Relaxed structures from a DFT study of Na on Cd's site at the coherent twin boundary on (111) in CdTe (F-43m)

They can include metastable forms and reference structures, such as a clean host or a free molecule. Learned potentials proposed many of the starting structures, and made any amorphous part.

A guest at one site (Cd119NaTe120, charge -1), relaxed in r2SCAN:
240
Lattice="13.9106 -8.0313 0 0 16.0625 0 0 0 37.8799" pbc="T T T"
Te 6.956 -4.016 2.826
Te 11.593 -4.016 2.828
Te 0 0 2.827
Te 4.636 0 2.828
Te 9.274 0 2.816
Te 2.318 4.015 2.828
Te 6.955 4.015 2.826
Te 11.592 4.017 2.828
Te 0 8.032 2.826
Te 4.637 8.031 2.816
Te 9.275 8.031 2.828
Te 2.318 12.048 2.828
Cd 9.274 -5.354 3.783
Cd 2.317 -1.338 3.787
Cd 6.958 -1.337 3.776
Cd 11.589 -1.337 3.776
Cd 0 2.675 3.787
Cd 4.637 2.677 3.783
Cd 9.274 2.674 3.776
Cd 2.321 6.694 3.776
Cd 6.952 6.694 3.776
Cd 11.594 6.694 3.787
Cd 0 10.709 3.783
Cd 4.637 10.705 3.776
Te 9.275 -5.355 6.613
Te 2.319 -1.339 6.615
Te 6.965 -1.336 6.605
Te 11.586 -1.331 6.605
Te 0 2.677 6.615
Te 4.635 2.676 6.613
Te 9.271 2.668 6.605
Te 2.325 6.7 6.605
Te 6.946 6.695 6.605
Te 11.592 6.693 6.615
Te 0 10.71 6.613
Te 4.64 10.699 6.605
Cd 4.647 -2.683 7.548
Cd 9.264 5.349 7.548
Cd 0 5.366 7.548
Cd 11.591 -6.692 7.587
Cd 9.277 -2.68 7.579
Cd 2.319 1.339 7.588
Cd 6.951 1.337 7.579
Cd 11.593 1.343 7.579
Cd 4.634 5.351 7.579
Cd 2.317 9.374 7.579
Cd 6.96 9.369 7.579
Cd 0 13.385 7.588
Te 11.606 -6.701 10.414
Te 4.665 -2.693 10.374
Te 9.287 -2.685 10.413
Te 2.304 1.33 10.414
Te 6.942 1.331 10.413
Te 11.592 1.353 10.413
Te 4.624 5.347 10.413
Te 9.246 5.338 10.375
Te 0 5.387 10.375
Te 2.319 9.385 10.413
Te 6.968 9.362 10.413
Te 0 13.402 10.414
Cd 9.295 -5.367 11.377
Cd 2.358 -1.362 11.372
Cd 6.963 -1.35 11.362
Cd 11.598 -1.326 11.363
Cd 0 2.723 11.372
Cd 4.616 2.665 11.377
Cd 9.26 2.676 11.362
Cd 2.312 6.705 11.363
Cd 6.948 6.681 11.362
Cd 11.552 6.67 11.372
Cd 0 10.733 11.377
Cd 4.65 10.708 11.363
Te 9.29 -5.364 14.209
Te 2.401 -1.386 14.158
Te 6.987 -1.353 14.195
Te 11.589 -1.305 14.195
Te 4.62 2.667 14.209
Te 9.246 2.657 14.195
Te 0 2.771 14.158
Te 11.512 6.646 14.158
Te 2.322 6.727 14.195
Te 6.924 6.678 14.195
Te 0 10.728 14.209
Te 4.665 10.689 14.195
Cd 6.975 -4.027 15.136
Cd 11.621 -3.99 15.116
Cd 4.645 -0.038 15.115
Cd 2.289 4.042 15.115
Cd 6.935 4.004 15.136
Cd 11.555 4.029 15.115
Cd 9.266 7.993 15.115
Cd 0 8.054 15.136
Cd 2.355 12.059 15.115
Na 0.002 0 15.169
Cd 9.274 0 15.151
Cd 4.637 8.031 15.15
Te 6.949 -4.012 17.984
Te 11.586 -4.027 17.976
Te 4.629 0.01 17.976
Te 9.273 0 17.994
Te 2.323 4.004 17.976
Te 6.961 4.019 17.984
Te 11.604 4.017 17.976
Te -0.001 8.024 17.984
Te 4.636 8.031 17.994
Te 9.28 8.041 17.976
Te 2.305 12.048 17.976
Te 0 0 18.121
Cd 4.62 -2.668 18.904
Cd 9.28 -2.686 18.915
Cd 6.944 1.337 18.915
Cd 11.596 1.348 18.915
Cd 0 5.335 18.904
Cd 4.63 5.345 18.915
Cd 9.29 5.363 18.904
Cd 2.314 9.38 18.915
Cd 6.965 9.368 18.915
Cd 11.609 -6.703 18.966
Cd 2.301 1.329 18.966
Cd -0.001 13.405 18.966
Te 11.57 -6.68 21.816
Te 4.631 -2.674 21.761
Te 9.266 -2.676 21.769
Te 6.96 1.344 21.769
Te 11.594 1.332 21.769
Te 2.34 1.351 21.816
Te 0 5.347 21.761
Te 4.643 5.355 21.769
Te 9.279 5.357 21.761
Te 2.316 9.363 21.769
Te 6.95 9.375 21.769
Te 0 13.36 21.816
Cd 9.254 -5.343 22.732
Cd 2.314 -1.337 22.713
Cd 6.947 -1.335 22.701
Cd 11.592 -1.347 22.701
Cd -0.001 2.673 22.713
Cd 4.656 2.688 22.732
Cd 9.28 2.681 22.701
Cd 2.318 6.684 22.701
Cd 6.962 6.697 22.701
Cd 11.595 6.695 22.713
Cd -0.001 10.686 22.732
Cd 4.629 10.713 22.701
Te 9.264 -5.349 25.576
Te 2.32 -1.34 25.565
Te 6.953 -1.337 25.552
Te 11.591 -1.342 25.552
Te 0 2.679 25.565
Te 4.646 2.683 25.576
Te 9.276 2.678 25.552
Te 2.319 6.69 25.552
Te 6.957 6.695 25.552
Te 11.59 6.692 25.565
Te 0 10.697 25.576
Te 4.634 10.709 25.552
Cd 6.944 -4.009 26.508
Cd 11.591 -4.015 26.504
Cd 0 0 26.503
Cd 4.637 0 26.504
Cd 9.273 0 26.496
Cd 2.319 4.016 26.504
Cd 6.966 4.022 26.508
Cd 11.592 4.014 26.504
Cd 0 8.018 26.508
Cd 4.636 8.031 26.495
Cd 9.272 8.032 26.504
Cd 2.318 12.046 26.504
Te 9.274 0 29.348
Te 4.637 8.031 29.348
Te 6.951 -4.014 29.357
Te 11.592 -4.015 29.355
Te 0 0 29.355
Te 4.637 0 29.355
Te 2.318 4.016 29.355
Te 6.959 4.018 29.357
Te 11.592 4.015 29.355
Te 0 8.027 29.357
Te 9.273 8.031 29.355
Te 2.318 12.046 29.355
Cd 9.272 -5.354 30.294
Cd 2.318 -1.339 30.297
Cd 6.956 -1.336 30.298
Cd 11.589 -1.339 30.298
Cd 0 2.677 30.297
Cd 4.638 2.678 30.294
Cd 9.275 2.675 30.298
Cd 2.321 6.692 30.298
Cd 6.954 6.695 30.298
Cd 11.592 6.693 30.297
Cd 0 10.706 30.294
Cd 4.635 10.706 30.298
Te 9.274 -5.355 33.135
Te 2.318 -1.339 33.138
Te 6.956 -1.338 33.138
Te 11.592 -1.338 33.139
Te 0 2.677 33.138
Te 4.636 2.677 33.135
Te 9.274 2.676 33.138
Te 2.319 6.693 33.138
Te 6.955 6.693 33.138
Te 11.592 6.693 33.138
Te 0 10.709 33.135
Te 4.637 10.707 33.138
Cd 11.592 -6.693 34.085
Cd 4.637 -2.677 34.084
Cd 9.274 -2.679 34.084
Cd 2.319 1.339 34.085
Cd 6.954 1.339 34.084
Cd 11.593 1.339 34.084
Cd 0 5.354 34.084
Cd 4.637 5.353 34.084
Cd 9.274 5.354 34.084
Cd 2.317 9.371 34.084
Cd 6.957 9.37 34.084
Cd 0 13.385 34.085
Te 11.592 -6.693 36.922
Te 4.637 -2.677 36.922
Te 9.274 -2.679 36.921
Te 2.319 1.338 36.922
Te 6.953 1.339 36.921
Te 11.594 1.34 36.921
Te 0 5.354 36.922
Te 4.636 5.352 36.921
Te 9.274 5.354 36.922
Te 2.317 9.371 36.921
Te 6.957 9.37 36.921
Te 0 13.385 36.922
Cd 6.955 -4.016 37.873
Cd 11.593 -4.016 37.875
Cd 0 0 37.873
Cd 4.636 -0.001 37.875
Cd 9.274 0 37.863
Cd 2.318 4.015 37.874
Cd 6.956 4.015 37.873
Cd 11.592 4.016 37.874
Cd 0 8.031 37.873
Cd 4.637 8.031 37.863
Cd 9.275 8.031 37.875
Cd 2.319 12.048 37.875

A guest at one site (Cd119NaTe120, charge -1), relaxed in r2SCAN:
240
Lattice="13.9106 -8.0313 0 0 16.0625 0 0 0 37.8799" pbc="T T T"
Na 0.001 0.003 0.015
Cd 9.274 0 -0.003
Cd 4.637 8.032 -0.003
Te 6.961 -4.019 2.83
Te 11.604 -4.017 2.821
Te 4.629 -0.009 2.822
Te 9.274 0 2.84
Te 2.306 4.014 2.822
Te 6.95 4.013 2.83
Te 11.587 4.027 2.822
Te 0 8.038 2.83
Te 4.637 8.031 2.84
Te 9.281 8.022 2.822
Te 2.323 12.058 2.822
Te 0 0 2.966
Cd 9.29 -5.363 3.751
Cd 2.302 -1.329 3.81
Cd 6.944 -1.337 3.76
Cd 11.596 -1.349 3.761
Cd 0 2.657 3.809
Cd 4.621 2.668 3.752
Cd 9.28 2.686 3.761
Cd 2.315 6.682 3.76
Cd 6.966 6.695 3.76
Cd 11.609 6.703 3.809
Cd 0 10.727 3.751
Cd 4.63 10.717 3.761
Te 9.278 -5.357 6.608
Te 6.959 -1.344 6.614
Te 11.595 -1.333 6.614
Te 4.632 2.674 6.608
Te 9.267 2.676 6.614
Te 2.316 6.699 6.614
Te 6.951 6.688 6.614
Te 0 10.714 6.608
Te 4.643 10.708 6.614
Te 2.34 -1.351 6.66
Te 0 2.702 6.659
Te 11.571 6.68 6.659
Cd 11.595 -6.695 7.562
Cd 4.655 -2.687 7.582
Cd 9.28 -2.681 7.55
Cd 2.315 1.337 7.561
Cd 6.949 1.334 7.55
Cd 11.591 1.346 7.551
Cd 9.256 5.344 7.582
Cd 0 5.375 7.581
Cd 4.631 5.351 7.55
Cd 2.319 9.377 7.551
Cd 6.961 9.366 7.551
Cd 0 13.39 7.562
Te 11.591 -6.692 10.419
Te 4.644 -2.681 10.432
Te 9.276 -2.678 10.407
Te 2.32 1.339 10.419
Te 6.953 1.337 10.407
Te 11.592 1.341 10.407
Te 9.266 5.35 10.431
Te 0 5.363 10.431
Te 4.634 5.353 10.407
Te 2.319 9.372 10.407
Te 6.957 9.368 10.407
Te 0 13.384 10.419
Cd 9.272 -5.353 11.354
Cd 2.319 -1.339 11.352
Cd 6.963 -1.337 11.356
Cd 11.587 -1.333 11.355
Cd 0 2.678 11.352
Cd 4.638 2.678 11.354
Cd 9.271 2.669 11.356
Cd 2.324 6.698 11.356
Cd 6.947 6.694 11.356
Cd 11.591 6.692 11.352
Cd 0 10.706 11.354
Cd 4.639 10.701 11.356
Te 9.273 -5.353 14.198
Te 2.319 -1.338 14.199
Te 6.958 -1.337 14.2
Te 11.59 -1.337 14.2
Te 0.001 2.677 14.199
Te 4.639 2.678 14.198
Te 9.275 2.675 14.2
Te 2.321 6.694 14.2
Te 6.954 6.694 14.2
Te 11.593 6.693 14.199
Te 0.001 10.707 14.198
Te 4.637 10.706 14.2
Cd 6.955 -4.015 15.14
Cd 11.593 -4.016 15.14
Cd 0 0 15.142
Cd 4.637 0 15.14
Cd 9.274 0 15.148
Cd 2.319 4.016 15.14
Cd 6.957 4.017 15.14
Cd 11.593 4.016 15.14
Cd 0 8.03 15.14
Cd 4.637 8.031 15.148
Cd 9.274 8.032 15.14
Cd 2.319 12.047 15.14
Te 6.955 -4.015 17.982
Te 11.593 -4.016 17.982
Te 0.001 0 17.983
Te 4.637 0 17.982
Te 9.274 0 17.988
Te 2.319 4.015 17.982
Te 6.957 4.016 17.982
Te 11.593 4.016 17.982
Te 0.001 8.03 17.982
Te 4.637 8.031 17.988
Te 9.274 8.031 17.982
Te 2.319 12.047 17.982
Cd 11.592 -6.693 18.929
Cd 4.637 -2.677 18.93
Cd 9.274 -2.679 18.93
Cd 2.319 1.338 18.929
Cd 6.954 1.34 18.93
Cd 11.594 1.339 18.93
Cd 0 5.354 18.93
Cd 4.637 5.352 18.93
Cd 9.275 5.355 18.93
Cd 2.317 9.371 18.93
Cd 6.957 9.371 18.93
Cd 0 13.385 18.929
Te 11.592 -6.693 21.767
Te 4.637 -2.677 21.768
Te 9.274 -2.678 21.767
Te 2.319 1.339 21.767
Te 6.955 1.34 21.767
Te 11.594 1.339 21.767
Te 0 5.354 21.768
Te 4.638 5.353 21.767
Te 9.274 5.354 21.768
Te 2.317 9.37 21.767
Te 6.956 9.371 21.767
Te 0.001 13.385 21.767
Cd 9.274 -5.354 22.722
Cd 2.319 -1.338 22.718
Cd 6.956 -1.337 22.716
Cd 11.591 -1.339 22.717
Cd 0 2.676 22.718
Cd 4.637 2.677 22.722
Cd 9.275 2.676 22.716
Cd 2.32 6.692 22.717
Cd 6.955 6.694 22.716
Cd 11.593 6.693 22.718
Cd 0 10.709 22.721
Cd 4.636 10.707 22.717
Te 6.957 -1.335 25.55
Te 11.589 -1.34 25.55
Te 9.277 2.674 25.55
Te 2.322 6.692 25.55
Te 6.954 6.696 25.55
Te 4.634 10.705 25.55
Te 9.272 -5.354 25.554
Te 2.318 -1.338 25.551
Te 0 2.675 25.551
Te 4.639 2.678 25.554
Te 11.593 6.693 25.551
Te 0 10.706 25.554
Cd 6.95 -4.013 26.505
Cd 11.594 -4.016 26.511
Cd 0 0 26.516
Cd 4.636 -0.001 26.511
Cd 9.274 0 26.519
Cd 2.317 4.015 26.511
Cd 6.961 4.018 26.504
Cd 11.592 4.016 26.511
Cd 0 8.024 26.505
Cd 4.637 8.031 26.519
Cd 9.274 8.03 26.511
Cd 2.319 12.048 26.511
Te 6.94 -4.007 29.339
Te 11.593 -4.019 29.345
Te 0 0 29.349
Te 4.634 0.001 29.345
Te 2.318 4.012 29.345
Te 6.971 4.024 29.338
Te 11.595 4.018 29.345
Te 0 8.013 29.339
Te 9.277 8.032 29.345
Te 2.316 12.049 29.345
Te 9.274 0 29.355
Te 4.637 8.031 29.355
Cd 9.261 -5.347 30.281
Cd 2.317 -1.338 30.32
Cd 6.95 -1.334 30.311
Cd 11.591 -1.346 30.311
Cd 0 2.675 30.318
Cd 4.652 2.685 30.281
Cd 9.281 2.679 30.311
Cd 2.32 6.685 30.311
Cd 6.961 6.697 30.311
Cd 11.594 6.693 30.318
Cd 0 10.692 30.282
Cd 4.63 10.711 30.311
Te 9.247 -5.338 33.102
Te 11.592 -1.353 33.14
Te 2.305 -1.331 33.14
Te 6.942 -1.331 33.14
Te 0 2.662 33.139
Te 4.665 2.693 33.102
Te 9.287 2.685 33.14
Te 2.318 6.678 33.14
Te 6.969 6.7 33.14
Te 11.605 6.7 33.139
Te 0 10.677 33.103
Te 4.624 10.716 33.14
Cd 11.554 -6.671 34.097
Cd 4.617 -2.665 34.103
Cd 9.26 -2.676 34.088
Cd 11.598 1.326 34.089
Cd 2.357 1.361 34.096
Cd 6.963 1.35 34.089
Cd 0 5.331 34.103
Cd 4.651 5.355 34.088
Cd 9.294 5.366 34.103
Cd 2.313 9.358 34.089
Cd 6.948 9.382 34.088
Cd 0 13.341 34.097
Te 11.51 -6.645 36.883
Te 4.619 -2.667 36.936
Te 9.244 -2.657 36.921
Te 11.59 1.305 36.921
Te 2.401 1.386 36.882
Te 6.986 1.353 36.922
Te 0 5.334 36.935
Te 4.665 5.374 36.921
Te 9.29 5.364 36.936
Te 2.321 9.336 36.922
Te 6.924 9.384 36.921
Te 0 13.293 36.884
Cd 11.554 -4.027 37.84
Cd 4.645 0.038 37.842
Cd 2.355 4.003 37.842
Cd 11.622 3.991 37.842
Cd 9.266 8.069 37.841
Cd 2.288 12.022 37.842
Cd 6.935 -4.005 37.863
Cd 6.974 4.027 37.862
Cd 0 8.008 37.862
